Relaxed structures from a DFT study of these cases:
- Si on Ga's site with added H near the interface of amorphous Al2O3 on amorphous InGa3Zn2O8
- Si on Ga's site near the interface of amorphous Al2O3 on amorphous InGa3Zn2O8

They can include metastable forms and reference structures, such as a clean host or a free molecule. Learned potentials proposed many of the starting structures, and made any amorphous part.

A periodic cell (Al52Ga29HIn10O158SiZn20), relaxed in r2SCAN:
271
Lattice="11 0 0 0 11 0 0 0 25.3497" pbc="T T T"
Ga 8.367 3.89 0.226
O 7.855 9.372 0.224
O 0.28 9.897 0.281
In 2.517 3.885 0.431
Zn 7.548 0.334 0.72
Zn 3.612 0.658 0.685
O 5.618 7.176 0.75
Ga 9.575 9.085 0.916
Ga 5.539 5.224 0.979
Ga 3.424 7.321 1.016
O 5.78 3.187 1.216
O 8.933 5.446 1.167
O 3.678 5.451 1.165
In 10.964 6.182 1.246
O 1.502 7.715 1.201
O 8.974 2.798 1.609
O 2.982 2.272 1.684
Zn 10.919 2.862 1.68
O 3.268 10.091 1.738
O 0.348 0.979 1.764
Zn 1.415 9.686 1.913
O 8.958 10.546 2.135
O 6.248 0.356 2.186
O 0.76 4.457 2.326
O 9.832 7.787 2.31
Ga 5.995 2.096 2.64
O 5.964 5.491 2.836
Zn 8.271 6.377 2.77
O 3.895 7.789 2.8
O 7.232 7.965 3.146
Ga 10.26 0.375 3.151
Zn 8.685 3.627 3.281
Ga 5.585 7.272 3.373
Ga 2.772 1.993 3.463
Ga 3.799 9.846 3.466
In 7.246 9.99 3.455
O 0.333 9.816 3.602
O 4.597 2.535 3.885
Zn 4.705 4.573 3.924
O 0.884 6.707 3.879
O 7.229 2.458 3.966
Ga 10.642 8.064 3.96
O 2.802 0.326 4.145
Ga 1.2 4.802 4.087
O 9.942 1.838 4.283
O 8.694 5.199 4.304
Zn 2.727 7.125 4.333
O 5.377 9.729 4.385
O 1.695 2.935 4.576
O 3.041 5.203 4.702
O 8.583 10.666 4.934
O 2.905 8.898 5.044
Ga 8.233 1.495 5.23
O 5.119 7.197 5.208
Zn 1.543 10.318 5.153
Ga 5.418 2.439 5.593
O 9.903 7.965 5.608
O 5.835 4.26 5.667
O 0.433 4.673 5.826
Zn 10.649 2.866 5.853
Ga 4.581 8.839 5.983
O 6.572 1.125 6.135
In 7.76 4.921 6.187
O 8.693 2.832 6.52
In 2.359 3.85 6.54
Zn 4.729 5.845 6.462
Zn 10.611 6.298 6.572
In 9.012 9.543 6.686
O 0.412 10.258 6.666
O 3.971 2.444 6.752
O 4.447 10.432 6.975
O 6.969 9.14 7.18
O 0.883 2.418 7.428
O 1.224 7.05 7.376
Ga 6.215 10.801 7.443
O 9.053 5.727 7.503
Zn 1.38 0.526 7.774
O 3.531 5.09 7.777
O 6.165 6.016 7.785
O 4.103 8.029 7.839
Ga 0.705 8.71 7.765
O 8.725 0.214 8.101
Ga 4.345 1.921 8.469
In 7.956 2.209 8.516
O 9.963 8.774 8.467
O 6.036 1.199 8.715
Zn 2.707 6.687 8.661
Ga 3.741 9.785 8.652
In 6.093 7.864 8.785
O 1.889 9.556 8.843
O 3.059 0.719 8.881
Ga 5.332 4.832 9.021
O 7.012 3.976 9.13
Ga 0.286 2.71 9.188
Zn 8.625 5.103 9.287
O 9.581 3.21 9.539
O 5.426 9.767 9.531
O 0.167 0.846 9.679
O 4.392 3.296 9.686
O 1.516 3.945 9.803
Ga 9.5 10.916 9.796
Ga 9.324 7.893 9.957
O 7.581 7.359 10.119
O 4.617 6.249 10.156
Zn 1.828 0.03 10.367
O 9.867 6.206 10.369
O 1.811 6.908 10.462
Zn 6.224 0.242 10.569
O 8.144 0.998 10.583
Ga 2.96 3.343 10.824
O 9.729 9.457 10.982
In 0.541 5.357 11.148
O 2.94 9.74 11.241
O 2.412 1.716 11.472
In 9.148 2.546 11.708
Ga 2.137 8.197 11.724
Si 4.426 6.111 11.786
Zn 7.67 6.278 11.893
O 3.516 4.683 12.034
O 5.292 0.943 12.099
O 10.997 3.484 12.061
O 8.247 4.413 12.169
H 5.737 8.771 12.183
Zn 3.656 0.083 12.473
O 5.831 6.011 12.493
O 3.565 7.278 12.675
O 10.317 0.98 12.777
Ga 1.067 1.51 12.776
Ga 9.831 9.104 12.838
O 0.632 8.312 12.917
O 8.361 7.93 12.971
O 0.612 5.642 13.241
Ga 6.673 8.704 13.416
O 1.984 0.017 13.464
Ga 6.303 1.53 13.519
O 8.132 2.025 13.69
O 6.08 3.411 13.703
Zn 4.335 4.093 13.726
Al 0.182 4.049 13.841
Al 7.841 3.995 13.841
O 1.408 2.769 14.008
O 6.817 10.484 13.968
Al 0.729 7.065 14.212
O 9.761 10.012 14.434
Ga 9.506 0.921 14.604
O 9.571 3.989 14.597
Al 3.849 7.484 14.603
O 7.557 5.573 14.761
O 4.285 5.719 14.932
O 5.823 7.708 14.927
O 3.451 9.266 14.974
O 2.195 6.828 15.1
Al 2.083 10.471 15.109
O 5.612 1.394 15.319
O 10.39 7.301 15.293
O 3.369 3.46 15.479
Al 5.951 5.859 15.535
Al 6.625 10.984 15.623
Al 8.82 6.513 15.678
Al 1.579 2.531 15.784
O 0.903 4.327 15.801
Al 2.619 5.161 15.783
O 10.639 1.914 15.895
Al 10.017 9.015 15.944
O 2.396 0.962 16.005
O 0.762 9.661 16.015
O 8.278 0.353 16.104
O 8.346 8.236 16.082
Al 4.869 2.772 16.193
Al 9.906 3.584 16.366
O 5.888 4.206 16.461
O 5.799 9.784 16.542
Al 4.136 9.31 16.641
Al 6.68 8.233 16.72
O 9.098 5.223 16.908
O 8.201 2.918 16.975
O 4.191 7.627 17.006
O 6.787 6.428 17.112
Al 7.415 4.484 17.32
O 2.686 5.337 17.541
Al 8.15 1.292 17.586
O 3.023 10.194 17.569
O 4.414 2.035 17.697
O 1.692 2.598 17.735
Al 1.265 9.644 17.743
Al 2.828 1.038 17.88
Al 3.005 6.988 18.127
O 10.327 9.158 18.099
O 10.476 3.507 18.173
O 1.541 7.977 18.204
O 6.659 0.649 18.305
Al 1.335 4.369 18.312
Al 0.096 1.838 18.514
O 6.99 8.568 18.454
O 1.065 0.237 18.554
O 9.525 0.884 18.59
O 0.264 5.763 18.58
Al 9.601 5.096 18.923
Al 7.385 6.867 18.915
Al 10.893 7.47 18.936
O 7.628 4.838 19.049
O 9.134 6.903 19.067
Al 5.254 1.596 19.214
Al 6.506 10.087 19.366
Al 9.589 10.266 19.356
O 3.53 0.933 19.65
O 4.866 9.369 19.671
O 3.582 6.812 19.768
O 2.015 4.265 20.049
O 6.1 2.947 20.126
O 6.09 6.474 20.076
O 0.635 1.916 20.231
O 8.084 10.096 20.229
Al 1.128 0.168 20.465
Al 6.272 4.735 20.511
O 5.852 0.499 20.614
Al 5.034 7.848 20.648
O 2.238 9.753 20.585
O 9.899 4.723 20.653
O 0.314 7.526 20.662
Al 3.911 10.489 20.673
Al 3.059 5.514 20.813
O 10.585 10.33 20.77
Al 1.431 3.058 21.238
O 4.489 4.626 21.387
Al 6.686 1.854 21.484
Al 0.15 5.856 21.513
Al 1.849 8.165 21.53
O 6.37 8.584 21.649
O 1.907 6.253 21.921
O 3.706 8.192 21.894
Al 7.724 9.582 21.895
O 8.366 2.356 21.981
O 7.302 4.897 22.027
Al 8.995 4.235 22.139
O 1.135 0.416 22.268
O 2.803 2.468 22.25
O 0.506 3.979 22.39
O 4.038 10.944 22.481
Al 10.752 10.189 22.587
Al 4.239 3.421 22.667
O 9.883 6.051 22.747
O 9.216 9.067 22.717
O 5.73 2.484 22.848
O 7.215 0.1 22.867
Al 2.601 0.84 23.047
O 0.935 8.838 23.04
Al 8.544 1.357 23.465
Al 6.672 5.761 23.453
O 5.096 6.382 23.457
Al 9.334 7.48 23.543
Al 4.297 7.9 23.5
Al 5.486 10.796 23.536
O 10.055 0.485 23.872
O 9.338 3.793 23.948
Al 0.104 3.972 24.07
O 7.671 7.106 24.056
O 5.454 9.139 24.17
O 4.11 3.492 24.43
O 2.172 0.559 24.7
O 2.963 8 24.652
Al 5.769 2.608 24.772
O 6.696 4.569 24.834
Al 1.137 8.385 24.786
O 5.186 0.871 24.904
O 7.598 1.923 24.869
O 0.977 5.17 25.006
O 10.348 7.702 24.985
O 0.572 2.599 25.088
Al 6.652 8.183 25.078
Al 0.46 0.751 25.232

A periodic cell (Al52Ga29HIn10O158SiZn20, charge +2), relaxed in r2SCAN:
271
Lattice="11 0 0 0 11 0 0 0 25.3497" pbc="T T T"
Ga 8.366 3.864 0.209
O 7.847 9.378 0.246
O 0.285 9.9 0.286
In 2.527 3.898 0.419
Zn 7.491 0.32 0.689
Zn 3.605 0.687 0.681
O 5.627 7.193 0.778
Ga 9.581 9.099 0.913
Ga 5.553 5.228 0.96
Ga 3.435 7.326 1.013
O 5.792 3.193 1.211
O 8.937 5.424 1.172
O 3.692 5.456 1.183
In 10.966 6.184 1.233
O 1.512 7.714 1.21
O 8.997 2.79 1.605
O 0.389 1 1.742
O 2.994 2.301 1.695
Zn 10.944 2.883 1.662
O 3.288 10.122 1.749
Zn 1.445 9.678 1.897
O 6.264 0.378 2.211
O 8.984 10.547 2.16
O 9.851 7.798 2.313
O 0.758 4.479 2.351
Ga 6.029 2.123 2.641
Zn 8.294 6.431 2.732
O 6.002 5.493 2.818
O 3.916 7.816 2.804
Ga 10.319 0.391 3.107
Zn 8.674 3.732 3.196
O 7.249 7.992 3.156
Ga 5.61 7.273 3.322
In 7.284 10.011 3.448
Ga 2.796 2.026 3.472
Ga 3.843 9.901 3.464
O 0.373 9.835 3.605
O 4.628 2.583 3.889
Zn 4.698 4.618 3.875
O 0.905 6.735 3.925
O 7.272 2.519 3.961
Ga 10.665 8.092 3.954
Ga 1.22 4.835 4.099
O 2.852 0.368 4.173
O 10.029 1.783 4.314
O 8.766 5.259 4.27
Zn 2.746 7.161 4.312
O 5.412 9.805 4.416
O 1.734 2.967 4.611
O 3.077 5.24 4.729
O 8.494 10.695 5.027
O 2.938 8.923 5.056
Zn 1.573 10.349 5.137
Ga 8.316 1.562 5.188
O 5.191 7.226 5.197
Ga 5.466 2.553 5.575
O 5.892 4.351 5.641
O 9.966 8.034 5.628
Zn 10.747 2.884 5.831
O 0.489 4.714 5.856
Ga 4.615 8.847 5.93
In 7.844 4.96 6.128
O 6.659 1.31 6.197
O 8.788 2.901 6.49
Zn 4.795 5.877 6.455
Zn 10.678 6.357 6.546
In 2.426 3.911 6.55
In 9.092 9.6 6.716
O 0.532 10.291 6.718
O 4.054 2.505 6.784
O 4.524 10.445 6.96
Ga 6.285 10.887 7.278
O 1.279 7.075 7.426
O 7.047 9.241 7.369
O 0.96 2.505 7.487
O 9.089 5.823 7.472
Zn 1.383 0.623 7.794
O 3.612 5.138 7.826
O 6.226 6.031 7.804
O 4.176 8.07 7.85
Ga 0.788 8.746 7.803
O 8.926 0.301 8.1
In 8.029 2.209 8.448
Ga 4.412 1.921 8.479
O 10.046 8.828 8.48
Ga 3.722 9.816 8.538
O 6.07 1.085 8.745
Zn 2.732 6.697 8.71
In 6.121 7.857 8.787
O 3.104 0.713 8.854
Ga 5.383 4.839 9.006
O 1.953 9.503 8.979
O 7.066 3.949 9.088
Zn 8.724 5.053 9.175
Ga 0.378 2.767 9.255
O 9.646 3.237 9.536
O 4.472 3.292 9.705
O 0.287 0.895 9.754
Ga 9.614 10.965 9.82
O 1.597 4.015 9.896
Ga 9.375 7.963 9.935
O 5.189 9.713 9.889
O 7.608 7.594 10.15
O 4.782 6.299 10.218
Zn 1.974 0.047 10.412
O 9.81 6.235 10.408
O 1.859 6.931 10.529
Zn 6.319 0.391 10.615
O 8.207 1.023 10.565
H 4.567 9.521 10.648
Ga 3.072 3.42 10.876
O 9.817 9.494 11.001
In 0.535 5.406 11.179
O 3.067 9.751 11.384
O 2.483 1.787 11.518
In 9.147 2.584 11.699
Zn 7.921 6.276 11.704
Ga 2.186 8.209 11.817
Si 4.577 6.281 11.855
O 5.3 1.021 12.11
O 10.982 3.513 12.079
O 8.186 4.429 12.14
O 3.803 4.765 12.056
O 6.038 6.676 12.478
Zn 3.669 0.178 12.625
O 10.291 1.015 12.787
Ga 1.049 1.554 12.755
O 3.618 7.322 12.758
Ga 9.874 9.109 12.845
O 8.517 7.799 12.941
O 0.671 8.324 12.974
O 0.615 5.653 13.263
Ga 6.214 1.844 13.446
O 1.939 0.046 13.466
O 8.054 2.073 13.622
Ga 6.808 8.171 13.587
O 6.025 3.647 13.708
Zn 4.159 4.085 13.824
Al 7.847 4.085 13.842
O 6.588 9.973 13.753
Al 0.181 4.062 13.883
O 1.427 2.789 14.001
Al 0.71 7.064 14.261
O 9.73 9.99 14.441
Ga 9.469 0.91 14.573
O 9.542 4.008 14.593
O 7.524 5.612 14.783
Al 3.811 7.477 14.861
O 4.246 5.683 15.013
O 3.425 9.289 15.014
O 5.541 1.314 15.127
O 5.789 7.586 15.071
Al 2.033 10.456 15.107
O 2.15 6.795 15.167
O 10.371 7.267 15.347
Al 6.519 10.795 15.296
O 3.348 3.409 15.511
Al 5.917 5.758 15.641
Al 8.812 6.469 15.739
O 10.592 1.897 15.836
Al 1.532 2.493 15.79
O 0.872 4.302 15.785
Al 2.563 5.123 15.832
O 8.102 0.337 15.902
O 2.353 0.933 16.009
Al 9.991 8.983 15.977
O 0.733 9.632 16.013
O 8.296 8.196 16.06
Al 4.848 2.666 16.181
Al 9.843 3.532 16.378
O 5.877 4.1 16.487
O 5.79 9.768 16.498
Al 4.117 9.36 16.692
Al 6.652 8.198 16.757
O 8.163 2.837 16.948
O 9.042 5.155 16.931
O 4.07 7.635 16.936
O 6.733 6.368 17.181
Al 7.387 4.383 17.388
Al 8.051 1.176 17.475
O 2.651 5.302 17.572
O 2.973 10.184 17.616
O 4.399 1.927 17.668
O 1.646 2.571 17.73
Al 1.222 9.619 17.751
Al 2.776 1.014 17.905
Al 2.945 6.968 18.134
O 10.272 9.118 18.063
O 10.424 3.46 18.172
O 1.487 7.951 18.212
O 6.623 0.595 18.327
Al 1.306 4.327 18.355
O 9.469 0.806 18.465
Al 0.028 1.797 18.526
O 6.954 8.531 18.472
O 1.01 0.214 18.555
O 0.228 5.718 18.581
Al 7.351 6.824 18.946
Al 10.854 7.425 18.947
Al 9.57 5.05 18.952
O 7.613 4.771 19.094
O 9.1 6.859 19.06
Al 5.227 1.545 19.221
Al 9.556 10.24 19.336
Al 6.476 10.053 19.399
O 4.819 9.341 19.64
O 3.484 0.923 19.666
O 3.564 6.786 19.752
O 6.054 2.903 20.134
O 2.005 4.233 20.06
O 6.061 6.433 20.097
O 0.588 1.898 20.23
O 8.067 10.084 20.228
Al 1.104 0.148 20.464
Al 6.236 4.692 20.539
O 5.806 0.451 20.627
Al 5.008 7.827 20.636
O 2.208 9.729 20.583
O 9.886 4.696 20.674
O 0.281 7.495 20.667
Al 3.885 10.462 20.678
Al 3.045 5.495 20.818
O 10.556 10.316 20.752
Al 1.414 3.025 21.244
O 4.471 4.609 21.403
Al 6.665 1.806 21.489
Al 0.14 5.826 21.538
Al 1.824 8.146 21.53
O 6.351 8.588 21.605
O 1.897 6.248 21.918
O 3.692 8.176 21.883
Al 7.711 9.572 21.895
O 8.345 2.341 21.968
O 7.28 4.877 22.038
Al 8.962 4.2 22.139
O 1.111 0.402 22.263
O 2.789 2.441 22.252
O 0.524 3.984 22.39
O 4.015 10.917 22.489
Al 10.73 10.176 22.579
Al 4.223 3.391 22.668
O 9.2 9.058 22.72
O 9.879 6.029 22.775
O 7.203 0.101 22.857
O 5.712 2.451 22.851
Al 2.583 0.816 23.041
O 0.917 8.826 23.037
Al 8.546 1.363 23.462
Al 6.665 5.766 23.453
O 5.091 6.389 23.485
Al 9.333 7.472 23.547
Al 4.289 7.905 23.492
Al 5.472 10.797 23.533
O 10.048 0.479 23.874
O 9.338 3.753 23.935
Al 0.102 3.978 24.063
O 7.666 7.112 24.058
O 5.46 9.137 24.155
O 4.112 3.483 24.432
O 2.173 0.552 24.7
O 2.963 8.013 24.655
Al 5.768 2.601 24.768
O 6.702 4.572 24.831
Al 1.136 8.388 24.783
O 5.205 0.856 24.924
O 7.596 1.929 24.867
O 0.977 5.173 25.008
O 10.343 7.706 24.995
O 0.584 2.607 25.077
Al 6.648 8.188 25.076
Al 0.461 0.756 25.216

A periodic cell (Al52Ga29HIn10O158SiZn20, charge +2), relaxed in r2SCAN:
271
Lattice="11 0 0 0 11 0 0 0 25.3497" pbc="T T T"
Ga 8.364 3.892 0.219
O 7.865 9.384 0.223
O 0.283 9.908 0.28
In 2.516 3.904 0.433
Zn 7.556 0.338 0.703
Zn 3.608 0.678 0.672
O 5.613 7.193 0.725
Ga 9.585 9.094 0.919
Ga 5.545 5.232 0.956
Ga 3.44 7.338 0.998
O 5.793 3.193 1.207
O 3.687 5.467 1.169
O 8.948 5.451 1.151
In 10.978 6.191 1.229
O 1.517 7.726 1.195
O 8.973 2.808 1.61
O 2.992 2.289 1.674
Zn 10.918 2.875 1.676
O 3.285 10.115 1.734
O 0.37 0.995 1.76
Zn 1.438 9.696 1.9
O 8.981 10.555 2.138
O 6.265 0.354 2.175
O 0.778 4.468 2.313
O 9.86 7.795 2.319
Ga 6.021 2.094 2.619
Zn 8.301 6.402 2.746
O 6.006 5.498 2.802
O 3.935 7.822 2.778
Ga 10.292 0.384 3.139
O 7.259 7.989 3.116
Zn 8.664 3.673 3.255
Ga 5.622 7.276 3.323
Ga 2.796 1.996 3.448
Ga 3.847 9.873 3.449
In 7.279 10.008 3.448
O 0.365 9.831 3.606
O 4.624 2.544 3.865
Zn 4.742 4.573 3.873
O 0.935 6.721 3.876
O 7.25 2.455 3.962
Ga 10.693 8.071 3.955
Ga 1.239 4.822 4.063
O 2.85 0.341 4.154
O 9.989 1.835 4.289
O 8.728 5.232 4.292
Zn 2.785 7.132 4.282
O 5.412 9.784 4.403
O 1.724 2.945 4.567
O 3.091 5.208 4.675
O 8.607 10.674 4.949
O 2.944 8.893 5.039
Zn 1.588 10.309 5.129
Ga 8.296 1.52 5.215
O 5.182 7.217 5.167
Ga 5.472 2.456 5.553
O 5.89 4.268 5.635
O 10.048 8.003 5.652
Zn 10.694 2.912 5.818
O 0.5 4.707 5.819
Ga 4.615 8.844 5.949
O 6.646 1.182 6.162
In 7.813 4.957 6.175
Zn 4.813 5.845 6.395
O 8.747 2.877 6.507
In 2.432 3.847 6.481
Zn 10.699 6.31 6.594
O 4.021 2.405 6.726
In 9.099 9.565 6.678
O 0.58 10.265 6.733
O 4.522 10.414 7.007
O 7.073 9.157 7.227
O 0.93 2.472 7.426
Ga 6.296 10.812 7.374
O 9.107 5.781 7.499
O 1.248 7.012 7.576
Zn 1.492 0.626 7.696
O 3.638 5.043 7.721
O 6.247 6 7.742
O 4.199 8.013 7.779
Ga 0.812 8.73 7.825
O 8.803 0.261 8.058
Ga 4.39 1.864 8.434
In 7.974 2.212 8.472
O 10.048 8.87 8.498
Zn 2.882 6.673 8.588
O 6.07 1.128 8.727
In 6.179 7.845 8.74
Ga 3.825 9.734 8.671
O 3.081 0.671 8.859
Ga 5.371 4.789 8.946
O 2.02 9.367 9.02
O 7.057 3.97 9.136
Ga 0.305 2.72 9.175
Zn 8.719 5.102 9.247
O 9.6 3.218 9.546
O 0.211 0.859 9.687
O 4.422 3.245 9.657
O 5.432 9.649 9.665
Ga 9.552 10.919 9.75
O 1.524 3.955 9.836
Ga 9.426 7.896 9.926
O 4.612 6.199 10.029
O 7.692 7.312 10.076
O 10.069 6.243 10.316
Zn 1.851 10.984 10.331
Zn 6.255 0.208 10.57
O 8.175 0.975 10.564
Ga 2.99 3.3 10.779
O 2.326 6.751 10.843
O 9.785 9.464 10.979
In 0.632 5.331 11.225
O 2.965 9.805 11.357
O 2.402 1.718 11.486
Si 3.982 6.239 11.574
In 9.11 2.561 11.672
Zn 7.681 6.293 11.776
Ga 2.161 8.325 11.929
O 3.439 4.682 12.012
O 5.301 0.985 12.088
O 10.949 3.482 12.11
O 8.2 4.473 12.149
O 5.625 6.239 12.244
Zn 3.621 0.216 12.514
O 10.256 0.972 12.806
Ga 1.007 1.546 12.76
O 3.554 7.37 12.834
Ga 9.872 9.165 12.807
O 8.421 7.889 12.932
O 0.608 8.322 13.002
H 5.629 6.615 13.133
O 0.558 5.663 13.307
O 1.921 0.053 13.476
Ga 6.209 1.745 13.458
O 8.047 2.084 13.648
O 6.004 3.587 13.676
Zn 4.184 4.126 13.723
Al 7.819 4.056 13.826
Al 0.14 4.054 13.897
O 6.704 10.307 13.949
O 1.381 2.779 14.015
Ga 7.236 8.607 14.128
Al 0.648 7.067 14.317
O 9.637 9.978 14.445
Ga 9.44 0.938 14.594
O 9.506 4.014 14.618
O 7.477 5.62 14.735
Al 3.784 7.51 14.684
O 5.762 7.626 14.906
O 4.231 5.725 14.963
O 3.382 9.281 15.028
Al 2.031 10.502 15.111
O 5.539 1.424 15.218
O 2.132 6.844 15.187
O 10.285 7.316 15.401
O 3.324 3.467 15.482
Al 6.519 10.993 15.543
Al 5.888 5.786 15.611
Al 1.527 2.527 15.793
O 0.859 4.331 15.799
Al 2.557 5.158 15.81
Al 8.726 6.473 15.75
O 10.577 1.917 15.863
O 8.11 8.262 15.913
O 8.173 0.371 16.037
O 2.361 0.973 16.02
Al 9.977 9.051 16.003
O 0.708 9.688 15.998
Al 4.802 2.754 16.198
Al 9.825 3.55 16.389
O 5.848 4.169 16.497
O 5.742 9.794 16.523
Al 4.075 9.369 16.675
Al 6.458 8.182 16.841
O 9.018 5.177 16.926
O 8.136 2.876 16.989
O 4.248 7.671 17.04
O 6.763 6.399 17.133
Al 7.362 4.417 17.399
Al 8.077 1.242 17.577
O 2.68 5.345 17.554
O 2.958 10.212 17.605
O 4.382 1.998 17.69
O 1.645 2.607 17.738
Al 1.219 9.657 17.734
Al 2.776 1.049 17.909
O 10.24 9.15 18.014
Al 2.991 7.003 18.134
O 10.41 3.486 18.176
O 1.506 7.981 18.165
O 6.605 0.61 18.311
Al 1.331 4.365 18.339
O 9.482 0.862 18.546
Al 0.038 1.838 18.541
O 0.236 5.74 18.536
O 6.96 8.539 18.489
O 1.001 0.24 18.551
Al 9.584 5.071 18.939
Al 10.882 7.435 18.922
Al 7.373 6.84 18.977
O 9.122 6.892 19.031
O 7.608 4.831 19.093
Al 5.219 1.572 19.228
Al 9.566 10.266 19.343
Al 6.468 10.064 19.436
O 4.805 9.363 19.629
O 3.481 0.936 19.664
O 3.553 6.813 19.767
O 6.075 2.924 20.123
O 1.996 4.269 20.057
O 6.049 6.455 20.092
O 0.604 1.92 20.236
O 8.078 10.119 20.222
Al 1.107 0.167 20.465
O 5.812 0.477 20.619
Al 6.224 4.712 20.55
O 0.306 7.502 20.638
Al 5.002 7.852 20.634
O 2.202 9.743 20.566
O 9.893 4.728 20.659
O 10.571 10.314 20.749
Al 3.873 10.472 20.678
Al 3.043 5.518 20.829
Al 1.416 3.054 21.248
O 4.466 4.612 21.387
Al 6.676 1.826 21.492
Al 0.146 5.845 21.54
Al 1.829 8.167 21.53
O 6.366 8.64 21.546
O 1.901 6.27 21.932
O 3.695 8.219 21.88
Al 7.724 9.606 21.894
O 8.357 2.366 21.961
O 7.285 4.898 22.03
Al 8.973 4.232 22.137
O 1.117 0.416 22.258
O 2.785 2.466 22.255
O 0.508 4.003 22.387
O 4.014 10.943 22.477
Al 10.736 10.193 22.585
Al 4.223 3.412 22.675
O 9.205 9.075 22.712
O 7.205 0.132 22.84
O 5.717 2.479 22.842
O 9.868 6.053 22.755
Al 2.583 0.838 23.045
O 0.918 8.839 23.029
O 5.091 6.403 23.41
Al 8.556 1.395 23.462
Al 6.664 5.777 23.45
Al 9.331 7.489 23.547
Al 4.293 7.918 23.487
Al 5.474 10.817 23.523
O 10.05 0.494 23.866
O 9.334 3.771 23.934
O 7.661 7.129 24.039
Al 0.1 3.978 24.069
O 5.475 9.15 24.125
O 4.111 3.503 24.433
O 2.966 8.026 24.64
O 2.164 0.56 24.696
Al 5.767 2.611 24.769
O 6.697 4.587 24.826
Al 1.138 8.4 24.78
O 5.185 0.876 24.9
O 7.595 1.936 24.864
O 0.98 5.18 24.992
O 10.348 7.713 24.986
O 0.569 2.607 25.084
Al 6.656 8.206 25.069
Al 0.458 0.761 25.232
